Relaxed structures from a DFT study of the reaction AlCl3 → AlCl2* + Cl* (dissociative adsorption) on bare Mo(110)

They can include metastable forms and reference structures, such as a clean host or a free molecule. Learned potentials proposed many of the starting structures, and made any amorphous part.

A slab (AlCl3Mo64), relaxed in r2SCAN+rVV10 with the first 32 atoms held:
68
Lattice="10.8912 0 0 -3.6304 10.2683 0 0 0 22.5" pbc="T T F"
Mo 0.908 1.284 6
Mo 3.63 1.284 6
Mo 6.353 1.284 6
Mo 9.076 1.284 6
Mo 0 3.851 6
Mo 2.723 3.851 6
Mo 5.446 3.851 6
Mo 8.168 3.851 6
Mo -0.908 6.418 6
Mo 1.815 6.418 6
Mo 4.538 6.418 6
Mo 7.261 6.418 6
Mo -1.815 8.985 6
Mo 0.908 8.985 6
Mo 3.63 8.985 6
Mo 6.353 8.985 6
Mo 0 0 8.223
Mo 2.723 0 8.223
Mo 5.446 0 8.223
Mo 8.168 0 8.223
Mo -0.908 2.567 8.223
Mo 1.815 2.567 8.223
Mo 4.538 2.567 8.223
Mo 7.261 2.567 8.223
Mo -1.815 5.134 8.223
Mo 0.908 5.134 8.223
Mo 3.63 5.134 8.223
Mo 6.353 5.134 8.223
Mo -2.723 7.701 8.223
Mo 0 7.701 8.223
Mo 2.723 7.701 8.223
Mo 5.446 7.701 8.223
Mo 9.079 1.282 10.447
Mo 1.817 6.417 10.446
Mo 0.907 1.289 10.458
Mo 3.632 1.279 10.452
Mo 6.35 1.291 10.461
Mo 2.73 3.844 10.461
Mo -0.001 3.855 10.452
Mo 5.432 3.86 10.464
Mo 8.161 3.851 10.462
Mo -0.905 6.415 10.453
Mo 4.546 6.413 10.46
Mo 7.266 6.418 10.452
Mo -1.818 8.986 10.464
Mo 0.912 8.983 10.453
Mo 3.626 8.985 10.452
Mo 6.349 8.984 10.458
Mo 8.178 0.002 12.59
Mo 10.882 0.007 12.595
Mo 7.286 2.549 12.559
Mo 1.787 2.556 12.571
Mo 9.985 2.557 12.589
Mo -1.787 5.132 12.583
Mo 0.883 5.138 12.579
Mo 3.597 5.158 12.626
Mo -2.714 7.713 12.572
Mo -0.001 7.702 12.585
Mo 2.71 7.723 12.579
Mo 5.447 7.731 12.571
Mo 1.827 10.243 12.582
Mo -0.915 10.255 12.572
Mo 4.521 2.509 12.657
Mo 6.403 5.17 12.657
Al 4.909 4.23 14.761
Cl 3.171 5.458 15.317
Cl 4.668 2.158 15.373
Cl 6.783 5.146 15.374

A slab (AlCl3Mo64), relaxed in r2SCAN+rVV10 with the first 32 atoms held:
68
Lattice="10.8912 0 0 -3.6304 10.2683 0 0 0 22.5" pbc="T T F"
Mo 0.908 1.284 6
Mo 3.63 1.284 6
Mo 6.353 1.284 6
Mo 9.076 1.284 6
Mo 0 3.851 6
Mo 2.723 3.851 6
Mo 5.446 3.851 6
Mo 8.168 3.851 6
Mo -0.908 6.418 6
Mo 1.815 6.418 6
Mo 4.538 6.418 6
Mo 7.261 6.418 6
Mo -1.815 8.985 6
Mo 0.908 8.985 6
Mo 3.63 8.985 6
Mo 6.353 8.985 6
Mo 0 0 8.223
Mo 2.723 0 8.223
Mo 5.446 0 8.223
Mo 8.168 0 8.223
Mo -0.908 2.567 8.223
Mo 1.815 2.567 8.223
Mo 4.538 2.567 8.223
Mo 7.261 2.567 8.223
Mo -1.815 5.134 8.223
Mo 0.908 5.134 8.223
Mo 3.63 5.134 8.223
Mo 6.353 5.134 8.223
Mo -2.723 7.701 8.223
Mo 0 7.701 8.223
Mo 2.723 7.701 8.223
Mo 5.446 7.701 8.223
Mo -0.002 3.852 10.447
Mo 3.629 8.986 10.447
Mo 0.915 1.282 10.462
Mo 3.645 1.273 10.464
Mo 6.346 1.29 10.46
Mo 9.077 1.28 10.451
Mo 2.726 3.843 10.461
Mo 8.169 3.846 10.458
Mo 5.443 3.855 10.452
Mo -0.903 6.418 10.459
Mo 1.819 6.418 10.452
Mo 4.534 6.42 10.453
Mo 7.263 6.416 10.464
Mo -1.82 8.986 10.452
Mo 0.899 8.989 10.46
Mo 6.35 8.988 10.452
Mo 10.861 0.001 12.582
Mo -0.91 2.577 12.59
Mo 1.79 2.586 12.558
Mo 7.288 2.578 12.571
Mo -1.807 5.128 12.595
Mo 0.898 5.132 12.589
Mo 6.36 5.146 12.571
Mo 3.618 5.161 12.583
Mo -0.002 7.672 12.57
Mo 2.736 7.68 12.579
Mo 5.447 7.7 12.585
Mo 8.16 7.69 12.572
Mo 1.849 10.244 12.626
Mo 4.563 10.266 12.578
Mo 4.554 2.624 12.659
Mo -0.956 10.233 12.657
Al 4.168 0.9 14.762
Cl 2.273 9.935 15.315
Cl 4.411 2.971 15.374
Cl -1.336 10.252 15.374

A slab (AlCl3Mo64), relaxed in r2SCAN+rVV10 with the first 32 atoms held:
68
Lattice="10.8912 0 0 -3.6304 10.2683 0 0 0 22.5" pbc="T T F"
Mo 0.908 1.284 6
Mo 3.63 1.284 6
Mo 6.353 1.284 6
Mo 9.076 1.284 6
Mo 0 3.851 6
Mo 2.723 3.851 6
Mo 5.446 3.851 6
Mo 8.168 3.851 6
Mo -0.908 6.418 6
Mo 1.815 6.418 6
Mo 4.538 6.418 6
Mo 7.261 6.418 6
Mo -1.815 8.985 6
Mo 0.908 8.985 6
Mo 3.63 8.985 6
Mo 6.353 8.985 6
Mo 0 0 8.223
Mo 2.723 0 8.223
Mo 5.446 0 8.223
Mo 8.168 0 8.223
Mo -0.908 2.567 8.223
Mo 1.815 2.567 8.223
Mo 4.538 2.567 8.223
Mo 7.261 2.567 8.223
Mo -1.815 5.134 8.223
Mo 0.908 5.134 8.223
Mo 3.63 5.134 8.223
Mo 6.353 5.134 8.223
Mo -2.723 7.701 8.223
Mo 0 7.701 8.223
Mo 2.723 7.701 8.223
Mo 5.446 7.701 8.223
Mo 6.366 1.29 10.44
Mo 9.057 1.276 10.432
Mo 5.457 3.867 10.415
Mo -0.906 6.396 10.441
Mo 1.815 6.435 10.434
Mo 0.898 1.289 10.464
Mo 3.625 1.266 10.459
Mo 0.008 3.843 10.468
Mo 8.174 3.844 10.464
Mo 2.708 3.865 10.455
Mo 4.535 6.419 10.453
Mo 7.265 6.425 10.455
Mo -1.805 8.975 10.455
Mo 0.908 8.986 10.462
Mo 3.624 8.989 10.467
Mo 6.35 8.985 10.451
Mo 4.578 2.603 12.543
Mo 2.647 0.021 12.643
Mo 8.151 0.003 12.584
Mo 7.274 2.555 12.608
Mo 9.954 2.562 12.616
Mo 3.624 5.13 12.586
Mo 6.35 5.115 12.573
Mo 0.884 5.163 12.616
Mo 9.01 5.182 12.587
Mo 0.039 7.664 12.612
Mo 2.782 7.659 12.582
Mo 5.442 7.709 12.595
Mo 8.159 7.707 12.575
Mo 7.257 10.254 12.578
Mo 5.462 0 12.668
Mo 1.853 2.509 12.702
Cl 0.439 3.539 14.524
Cl 0.334 9.221 14.576
Al 3.568 1.736 14.705
Cl 3.507 1.682 16.801

A slab (AlCl3Mo64), relaxed in r2SCAN+rVV10 with the first 32 atoms held:
68
Lattice="10.8912 0 0 -3.6304 10.2683 0 0 0 22.5" pbc="T T F"
Mo 0.908 1.284 6
Mo 3.63 1.284 6
Mo 6.353 1.284 6
Mo 9.076 1.284 6
Mo 0 3.851 6
Mo 2.723 3.851 6
Mo 5.446 3.851 6
Mo 8.168 3.851 6
Mo -0.908 6.418 6
Mo 1.815 6.418 6
Mo 4.538 6.418 6
Mo 7.261 6.418 6
Mo -1.815 8.985 6
Mo 0.908 8.985 6
Mo 3.63 8.985 6
Mo 6.353 8.985 6
Mo 0 0 8.223
Mo 2.723 0 8.223
Mo 5.446 0 8.223
Mo 8.168 0 8.223
Mo -0.908 2.567 8.223
Mo 1.815 2.567 8.223
Mo 4.538 2.567 8.223
Mo 7.261 2.567 8.223
Mo -1.815 5.134 8.223
Mo 0.908 5.134 8.223
Mo 3.63 5.134 8.223
Mo 6.353 5.134 8.223
Mo -2.723 7.701 8.223
Mo 0 7.701 8.223
Mo 2.723 7.701 8.223
Mo 5.446 7.701 8.223
Mo 2.713 3.841 10.434
Mo -0.888 6.428 10.436
Mo 1.818 6.419 10.443
Mo 4.546 6.436 10.434
Mo -1.836 8.975 10.442
Mo 3.627 8.989 10.442
Mo 6.353 8.987 10.448
Mo 0.904 1.278 10.455
Mo 3.627 1.27 10.453
Mo 6.343 1.272 10.451
Mo 9.071 1.282 10.456
Mo 8.166 3.849 10.466
Mo -0.005 3.857 10.451
Mo 5.454 3.865 10.461
Mo 7.275 6.408 10.469
Mo 0.905 8.989 10.469
Mo 0.024 0.009 12.596
Mo 2.707 0.017 12.61
Mo 8.163 0.023 12.59
Mo -0.85 2.522 12.597
Mo 4.499 2.509 12.622
Mo 1.754 2.639 12.587
Mo 7.297 2.558 12.617
Mo -1.789 5.128 12.615
Mo 0.89 5.139 12.609
Mo 3.598 5.164 12.595
Mo 6.306 5.173 12.645
Mo -0.001 7.686 12.569
Mo 2.713 7.705 12.595
Mo 5.44 7.698 12.575
Mo 8.161 7.711 12.57
Mo 1.893 10.212 12.632
Cl 4.177 0.793 14.535
Cl 7.73 4.252 14.546
Al 4.59 4.209 14.74
Cl 4.84 3.861 16.788

A slab (AlCl3Mo64), relaxed in r2SCAN+rVV10 with the first 32 atoms held:
68
Lattice="10.8912 0 0 -3.6304 10.2683 0 0 0 22.5" pbc="T T F"
Mo 0.908 1.284 6
Mo 3.63 1.284 6
Mo 6.353 1.284 6
Mo 9.076 1.284 6
Mo 0 3.851 6
Mo 2.723 3.851 6
Mo 5.446 3.851 6
Mo 8.168 3.851 6
Mo -0.908 6.418 6
Mo 1.815 6.418 6
Mo 4.538 6.418 6
Mo 7.261 6.418 6
Mo -1.815 8.985 6
Mo 0.908 8.985 6
Mo 3.63 8.985 6
Mo 6.353 8.985 6
Mo 0 0 8.223
Mo 2.723 0 8.223
Mo 5.446 0 8.223
Mo 8.168 0 8.223
Mo -0.908 2.567 8.223
Mo 1.815 2.567 8.223
Mo 4.538 2.567 8.223
Mo 7.261 2.567 8.223
Mo -1.815 5.134 8.223
Mo 0.908 5.134 8.223
Mo 3.63 5.134 8.223
Mo 6.353 5.134 8.223
Mo -2.723 7.701 8.223
Mo 0 7.701 8.223
Mo 2.723 7.701 8.223
Mo 5.446 7.701 8.223
Mo 6.363 1.293 10.434
Mo -0.908 6.416 10.449
Mo 1.818 6.413 10.441
Mo 7.282 6.427 10.442
Mo 0.9 8.966 10.434
Mo 3.628 8.983 10.443
Mo 6.333 8.974 10.437
Mo 0.91 1.285 10.466
Mo 3.623 1.269 10.461
Mo 9.081 1.277 10.451
Mo 0.004 3.852 10.455
Mo 2.733 3.862 10.451
Mo 5.449 3.864 10.453
Mo 8.172 3.856 10.456
Mo 4.541 6.413 10.469
Mo -1.829 8.994 10.469
Mo 10.866 0.007 12.617
Mo 7.322 2.495 12.587
Mo 1.779 2.577 12.616
Mo 4.578 2.626 12.622
Mo 9.927 2.612 12.597
Mo 0.912 5.112 12.59
Mo 6.37 5.116 12.61
Mo 9.052 5.125 12.597
Mo 3.553 5.19 12.631
Mo -2.716 7.691 12.57
Mo 0.006 7.704 12.574
Mo 2.732 7.697 12.595
Mo 5.446 7.717 12.569
Mo -0.86 10.23 12.645
Mo 1.848 10.237 12.594
Mo 4.556 10.264 12.608
Cl 1.348 0.883 14.547
Cl 4.899 4.342 14.534
Al 4.489 0.926 14.74
Cl 4.239 1.273 16.788

A slab (AlCl3Mo64), relaxed in r2SCAN+rVV10 with the first 32 atoms held:
68
Lattice="10.8912 0 0 -3.6304 10.2683 0 0 0 22.5" pbc="T T F"
Mo 0.908 1.284 6
Mo 3.63 1.284 6
Mo 6.353 1.284 6
Mo 9.076 1.284 6
Mo 0 3.851 6
Mo 2.723 3.851 6
Mo 5.446 3.851 6
Mo 8.168 3.851 6
Mo -0.908 6.418 6
Mo 1.815 6.418 6
Mo 4.538 6.418 6
Mo 7.261 6.418 6
Mo -1.815 8.985 6
Mo 0.908 8.985 6
Mo 3.63 8.985 6
Mo 6.353 8.985 6
Mo 0 0 8.223
Mo 2.723 0 8.223
Mo 5.446 0 8.223
Mo 8.168 0 8.223
Mo -0.908 2.567 8.223
Mo 1.815 2.567 8.223
Mo 4.538 2.567 8.223
Mo 7.261 2.567 8.223
Mo -1.815 5.134 8.223
Mo 0.908 5.134 8.223
Mo 3.63 5.134 8.223
Mo 6.353 5.134 8.223
Mo -2.723 7.701 8.223
Mo 0 7.701 8.223
Mo 2.723 7.701 8.223
Mo 5.446 7.701 8.223
Mo 9.095 1.287 10.437
Mo 2.728 3.867 10.434
Mo 5.446 3.867 10.438
Mo 8.184 3.866 10.421
Mo 1.815 6.398 10.435
Mo 6.33 8.981 10.448
Mo 0.904 1.284 10.463
Mo 3.612 1.281 10.455
Mo 6.348 1.258 10.454
Mo 0.009 3.847 10.459
Mo -0.901 6.429 10.45
Mo 4.536 6.418 10.462
Mo 7.26 6.422 10.457
Mo -1.825 8.991 10.464
Mo 0.916 8.977 10.456
Mo 3.628 8.989 10.467
Mo 7.323 2.596 12.538
Mo 10.829 0.022 12.625
Mo 1.791 2.58 12.625
Mo 4.502 2.574 12.595
Mo 9.926 2.6 12.609
Mo -1.811 5.127 12.572
Mo 0.91 5.118 12.58
Mo 3.622 5.139 12.596
Mo 6.317 5.117 12.616
Mo -0.019 7.706 12.575
Mo 2.738 7.68 12.607
Mo 5.509 7.653 12.587
Mo 8.171 7.679 12.584
Mo -0.844 10.209 12.625
Mo 5.374 0.043 12.658
Mo 4.585 10.266 12.661
Cl 1.447 0.887 14.511
Cl 3.107 9.263 14.543
Al 6.028 2.049 14.706
Cl 6.108 1.859 16.791
